Relaxed structures: I4/mcm Nb5Si3(100) on Pnma HfSi(210)

1 cell of Nb5Si3(100) on 1 of HfSi(210), with [001] along [001]; the film is strained by +3.3% and +1.4% in the plane and −1.1% along its normal. The learned potential PET-MAD placed the film on the substrate, for up to three pairs of terminations. DFT then relaxed up to 6 Å on each side of the interface, with the rest of the substrate held and the rest of the film rigid, and the same atoms of each slab alone.

The interface (20 Hf, 30 Nb and 38 Si atoms), relaxed in r2SCAN+rVV10:
88
Lattice="5.2181 0 0 0 10.1757 0 0 0 40.32" pbc="T T F"
Si 0.746 1.975 6.941
Si 1.861 7.062 6.941
Hf 1.977 4.423 7.359
Hf 0.631 9.511 7.356
Si 4.539 3.779 7.685
Si 3.287 8.866 7.683
Hf 3.273 1.397 7.821
Hf 4.551 6.487 7.822
Si 0.672 4.719 9.619
Si 1.933 9.806 9.618
Hf 0.642 2.029 9.743
Hf 1.966 7.115 9.745
Hf 3.24 4.082 10.261
Hf 4.585 9.172 10.259
Si 3.332 1.397 10.46
Si 4.494 6.486 10.461
Si 1.883 2.333 12.132
Si 0.726 7.421 12.132
Hf 0.654 4.73 12.293
Hf 1.955 9.818 12.293
Hf 4.564 1.721 12.803
Hf 3.263 6.809 12.803
Si 3.335 4.119 12.964
Si 4.492 9.207 12.964
Si 0.713 0.005 14.666
Si 1.897 5.09 14.683
Hf 1.936 2.402 14.81
Hf 0.663 7.488 14.804
Hf 4.57 4.475 15.347
Hf 3.255 9.559 15.312
Si 4.457 1.778 15.513
Si 3.369 6.867 15.508
Si 1.912 7.827 17.138
Si 0.673 2.733 17.169
Hf 0.68 0.042 17.365
Hf 1.981 5.154 17.401
Hf 3.143 2.131 17.909
Hf 4.635 7.192 17.909
Si 3.326 9.6 17.985
Si 4.568 4.525 18.099
Nb 0.164 2.454 19.675
Nb 2.159 7.928 19.655
Si 1.058 0.09 20.223
Si 3.704 0.197 20.244
Nb 3.421 5.165 20.316
Nb 0.827 5.301 20.318
Nb 2.454 2.312 21.119
Nb 4.85 8.038 21.078
Si 4.841 3.553 21.987
Si 2.249 6.854 22.004
Nb 2.331 9.534 22.434
Nb 4.979 0.887 22.461
Nb 2.25 4.412 23.107
Nb 4.856 5.999 23.078
Si 4.885 8.634 23.635
Si 2.271 1.773 23.659
Nb 4.864 2.968 24.528
Nb 2.267 7.441 24.531
Nb 0.961 0.118 25.272
Nb 3.569 0.117 25.269
Si 0.96 5.206 25.269
Si 3.571 5.206 25.27
Nb 2.26 2.983 26.019
Nb 4.88 7.428 26.022
Si 4.872 1.777 26.894
Si 2.268 8.634 26.896
Nb 4.875 4.425 27.446
Nb 2.266 5.987 27.444
Nb 2.265 0.901 28.055
Nb 4.876 9.511 28.055
Si 2.267 3.551 28.584
Si 4.871 6.86 28.586
Nb 4.879 2.361 29.466
Nb 2.264 8.051 29.47
Si 0.961 0.118 30.245
Si 3.57 0.118 30.243
Nb 0.959 5.205 30.212
Nb 3.567 5.208 30.217
Nb 2.268 2.378 30.916
Nb 4.874 8.033 30.917
Si 4.873 3.593 31.887
Si 2.259 6.815 31.893
Nb 4.873 0.95 32.397
Nb 2.267 9.46 32.395
Nb 2.253 4.266 32.805
Nb 4.88 6.151 32.809
Si 2.258 1.672 33.432
Si 4.867 8.739 33.437

The strained slab of I4/mcm Nb5Si3(100) alone (30 Nb and 18 Si atoms), relaxed in r2SCAN+rVV10:
48
Lattice="5.2181 0 0 0 10.1757 0 0 0 26.88" pbc="T T F"
Nb 4.878 2.398 6.61
Nb 2.269 7.959 6.611
Si 0.965 0.09 7.026
Si 3.574 0.091 7.025
Nb 0.964 5.179 7.254
Nb 3.573 5.177 7.257
Nb 2.269 2.309 7.851
Nb 4.878 8.048 7.851
Si 4.878 3.512 8.853
Si 2.268 6.843 8.853
Nb 4.878 0.868 9.271
Nb 2.269 9.488 9.271
Nb 2.268 4.412 9.949
Nb 4.878 5.944 9.949
Si 2.267 1.761 10.433
Si 4.879 8.595 10.434
Nb 4.876 2.942 11.377
Nb 2.271 7.415 11.378
Nb 0.964 0.091 12.099
Nb 3.572 0.09 12.096
Si 0.963 5.179 12.096
Si 3.574 5.178 12.097
Nb 2.263 2.956 12.846
Nb 4.883 7.401 12.849
Si 4.874 1.75 13.721
Si 2.271 8.607 13.723
Nb 4.878 4.397 14.273
Nb 2.269 5.959 14.271
Nb 2.268 0.874 14.882
Nb 4.879 9.483 14.882
Si 2.27 3.524 15.411
Si 4.874 6.832 15.412
Nb 4.881 2.334 16.292
Nb 2.267 8.023 16.297
Nb 0.962 5.178 17.039
Nb 3.57 5.18 17.044
Si 0.964 0.09 17.072
Si 3.573 0.09 17.07
Nb 2.271 2.35 17.743
Nb 4.877 8.005 17.744
Si 4.875 3.566 18.714
Si 2.262 6.787 18.72
Nb 4.876 0.922 19.224
Nb 2.27 9.433 19.222
Nb 2.256 4.238 19.632
Nb 4.883 6.123 19.636
Si 2.261 1.644 20.259
Si 4.87 8.711 20.264

The interface (20 Hf, 30 Nb and 38 Si atoms), relaxed in r2SCAN+rVV10:
88
Lattice="5.2181 0 0 0 10.1757 0 0 0 40.32" pbc="T T F"
Si 0.746 1.975 6.944
Si 1.861 7.062 6.944
Hf 1.977 4.423 7.362
Hf 0.631 9.511 7.358
Si 4.539 3.779 7.688
Si 3.287 8.866 7.686
Hf 3.273 1.397 7.824
Hf 4.551 6.487 7.825
Si 0.672 4.719 9.622
Si 1.933 9.806 9.621
Hf 0.642 2.029 9.746
Hf 1.966 7.115 9.747
Hf 3.24 4.082 10.264
Hf 4.585 9.172 10.261
Si 3.332 1.397 10.463
Si 4.494 6.486 10.464
Si 1.883 2.333 12.135
Si 0.726 7.421 12.135
Hf 0.654 4.73 12.296
Hf 1.955 9.818 12.296
Hf 4.564 1.721 12.806
Hf 3.263 6.809 12.806
Si 3.335 4.119 12.967
Si 4.492 9.207 12.967
Si 1.89 5.111 14.65
Si 0.744 10.157 14.652
Hf 1.948 2.413 14.78
Hf 0.66 7.492 14.89
Si 4.538 1.779 15.395
Hf 4.558 4.489 15.377
Hf 3.28 9.557 15.405
Si 3.345 6.88 15.62
Si 0.654 2.751 17.199
Hf 0.657 0.028 17.333
Hf 1.898 5.177 17.299
Si 1.928 7.836 17.401
Hf 3.156 2.034 17.522
Si 4.442 4.423 18.19
Hf 4.592 7.213 18.167
Si 3.297 9.661 18.263
Nb 5.098 1.97 19.584
Nb 2.371 3.616 19.677
Si 2.385 6.233 19.845
Si 5.152 9.516 19.909
Nb 2.436 0.556 20.646
Nb 5.061 4.994 20.728
Nb 1.092 7.825 21.532
Nb 3.704 7.835 21.468
Si 3.733 2.762 21.64
Si 1.097 2.731 21.69
Nb 4.986 0.497 22.294
Nb 2.426 5.016 22.283
Si 4.993 6.172 23.13
Si 2.411 9.529 23.105
Nb 2.438 1.958 23.754
Nb 5.014 3.559 23.762
Nb 2.429 7.09 24.29
Nb 5.031 8.607 24.285
Si 5.036 1.1 24.86
Si 2.42 4.419 24.862
Nb 5.029 5.624 25.737
Nb 2.428 10.069 25.734
Nb 1.119 2.76 26.488
Nb 3.727 2.759 26.484
Si 1.118 7.848 26.485
Si 3.729 7.847 26.486
Nb 2.418 5.625 27.235
Nb 5.038 10.069 27.238
Si 2.426 1.1 28.112
Si 5.029 4.418 28.11
Nb 5.032 7.074 28.685
Nb 2.423 8.625 28.683
Nb 5.037 1.961 29.241
Nb 2.427 3.56 29.24
Si 2.427 6.185 29.86
Si 5.032 9.512 29.861
Nb 2.423 0.566 30.611
Nb 5.038 4.954 30.612
Si 1.122 2.759 31.367
Si 3.73 2.759 31.366
Nb 1.119 7.847 31.502
Nb 3.729 7.85 31.506
Nb 5.035 0.597 32.244
Nb 2.427 4.926 32.242
Si 5.026 6.009 33.001
Si 2.418 9.686 33.001
Nb 2.425 2.049 33.44
Nb 5.032 3.466 33.441

The strained slab of I4/mcm Nb5Si3(100) alone (30 Nb and 18 Si atoms), relaxed in r2SCAN+rVV10:
48
Lattice="5.2181 0 0 0 10.1757 0 0 0 28" pbc="T T F"
Nb 5.04 1.994 7.052
Nb 2.43 3.517 7.051
Si 2.431 6.037 7.482
Si 5.04 9.65 7.482
Nb 2.431 0.571 8.232
Nb 5.042 4.942 8.232
Nb 1.126 7.844 8.982
Nb 3.735 7.843 8.982
Si 1.126 2.756 9.104
Si 3.735 2.757 9.103
Nb 5.038 0.57 9.861
Nb 2.431 4.942 9.861
Si 5.04 6.171 10.617
Si 2.43 9.516 10.615
Nb 2.432 1.967 11.245
Nb 5.04 3.545 11.245
Nb 2.431 7.084 11.791
Nb 5.04 8.603 11.79
Si 5.044 1.097 12.374
Si 2.427 4.415 12.376
Nb 2.436 10.066 13.248
Nb 5.036 5.621 13.251
Nb 1.127 2.756 14.002
Nb 3.735 2.755 13.999
Si 1.126 7.844 13.999
Si 3.737 7.844 14
Nb 2.426 5.621 14.749
Nb 5.046 10.066 14.752
Si 2.434 1.096 15.626
Si 5.037 4.415 15.624
Nb 5.04 7.071 16.199
Nb 2.431 8.621 16.197
Nb 5.044 1.958 16.756
Nb 2.435 3.557 16.754
Si 2.435 6.182 17.374
Si 5.04 9.509 17.375
Nb 2.431 0.563 18.125
Nb 5.046 4.95 18.126
Si 1.129 2.756 18.881
Si 3.737 2.756 18.88
Nb 1.127 7.843 19.016
Nb 3.736 7.847 19.02
Nb 5.043 0.593 19.758
Nb 2.435 4.922 19.756
Si 5.034 6.006 20.515
Si 2.426 9.683 20.515
Nb 2.432 2.046 20.954
Nb 5.04 3.462 20.955

The interface (20 Hf, 30 Nb and 38 Si atoms), relaxed in r2SCAN+rVV10:
88
Lattice="5.2181 0 0 0 10.1757 0 0 0 40.32" pbc="T T F"
Si 0.746 1.975 7.087
Si 1.861 7.062 7.087
Hf 1.977 4.423 7.504
Hf 0.631 9.511 7.501
Si 4.539 3.779 7.831
Si 3.287 8.866 7.829
Hf 3.273 1.397 7.967
Hf 4.551 6.487 7.968
Si 0.672 4.719 9.765
Si 1.933 9.806 9.764
Hf 0.642 2.029 9.889
Hf 1.966 7.115 9.89
Hf 3.24 4.082 10.407
Hf 4.585 9.172 10.404
Si 3.332 1.397 10.606
Si 4.494 6.486 10.607
Si 1.883 2.333 12.278
Si 0.726 7.421 12.278
Hf 0.654 4.73 12.439
Hf 1.955 9.818 12.439
Hf 4.564 1.721 12.949
Hf 3.263 6.809 12.949
Si 3.335 4.119 13.11
Si 4.492 9.207 13.11
Si 1.876 5.096 14.822
Si 0.72 10.174 14.791
Hf 1.962 2.401 14.935
Hf 0.637 7.492 14.999
Hf 4.537 4.5 15.523
Hf 3.269 9.551 15.465
Si 4.487 1.785 15.601
Si 3.319 6.875 15.705
Si 0.674 2.8 17.232
Si 1.904 7.89 17.38
Hf 0.672 0.113 17.47
Hf 1.856 5.173 17.536
Hf 3.212 2.106 17.908
Hf 4.61 7.26 18.13
Si 3.31 9.661 18.169
Si 4.411 4.486 18.336
Si 0.846 2.049 19.538
Si 3.02 5.827 19.825
Nb 2.09 8.269 19.992
Nb 4.85 9.992 20.222
Nb 2.902 3.313 20.61
Nb 0.371 5.009 20.624
Si 2.411 0.638 21.125
Si 4.954 7.5 21.138
Nb 0.089 1.921 22.061
Nb 2.629 6.327 22.237
Si 1.387 4.083 22.849
Si 4.026 4.116 22.829
Nb 3.822 9.207 22.84
Nb 1.211 9.15 22.857
Nb 2.651 1.864 23.593
Nb 0.029 6.34 23.63
Si 5.205 0.701 24.459
Si 2.583 7.552 24.517
Nb 0.021 3.333 25.02
Nb 2.631 4.895 25.018
Nb 0.022 8.419 25.629
Nb 2.63 9.985 25.63
Si 2.634 2.454 26.178
Si 0.017 5.773 26.18
Nb 0.026 1.248 27.052
Nb 2.626 6.979 27.055
Nb 1.325 4.113 27.802
Nb 3.935 4.114 27.806
Si 1.327 9.201 27.804
Si 3.934 9.202 27.803
Nb 2.636 1.248 28.556
Nb 0.016 6.979 28.553
Si 0.02 2.456 29.446
Si 2.626 5.771 29.445
Nb 2.629 8.435 29.973
Nb 0.02 9.972 29.973
Nb 2.638 3.342 30.635
Nb 0.027 4.886 30.634
Si 2.631 0.696 31.07
Si 0.029 7.53 31.069
Nb 0.031 1.904 32.023
Nb 2.64 6.326 32.02
Nb 3.941 9.198 32.648
Nb 1.327 9.205 32.651
Si 1.333 4.116 32.885
Si 3.941 4.115 32.889
Nb 2.636 1.793 33.291
Nb 0.029 6.441 33.293

The strained slab of I4/mcm Nb5Si3(100) alone (30 Nb and 18 Si atoms), relaxed in r2SCAN+rVV10:
48
Lattice="5.2181 0 0 0 10.1757 0 0 0 26.88" pbc="T T F"
Si 0.051 2.546 6.566
Si 2.657 5.627 6.566
Nb 2.656 8.233 7.251
Nb 0.051 10.117 7.252
Nb 2.659 3.268 7.596
Nb 0.05 4.906 7.597
Si 2.659 0.609 8.175
Si 0.049 7.565 8.176
Nb 0.049 1.821 9.1
Nb 2.662 6.353 9.101
Si 1.354 4.087 9.772
Si 3.964 4.087 9.772
Nb 1.354 9.175 9.857
Nb 3.963 9.175 9.855
Nb 2.658 1.867 10.584
Nb 0.052 6.308 10.585
Si 0.049 0.665 11.466
Si 2.659 7.51 11.467
Nb 0.05 3.306 11.995
Nb 2.659 4.869 11.993
Nb 0.051 8.392 12.604
Nb 2.658 9.958 12.604
Si 2.662 2.428 13.153
Si 0.046 5.747 13.155
Nb 0.054 1.222 14.027
Nb 2.655 6.952 14.029
Nb 1.354 4.087 14.777
Nb 3.964 4.088 14.78
Si 1.355 9.175 14.778
Si 3.963 9.176 14.778
Nb 2.665 1.222 15.53
Nb 0.045 6.953 15.527
Si 0.049 2.43 16.421
Si 2.654 5.745 16.42
Nb 2.658 8.409 16.947
Nb 0.049 9.946 16.948
Nb 2.667 3.316 17.61
Nb 0.056 4.86 17.609
Si 2.659 0.67 18.045
Si 0.058 7.504 18.044
Nb 0.059 1.877 18.997
Nb 2.668 6.3 18.995
Nb 1.356 9.179 19.626
Nb 3.969 9.172 19.623
Si 1.362 4.09 19.86
Si 3.97 4.089 19.864
Nb 2.665 1.767 20.266
Nb 0.057 6.415 20.268
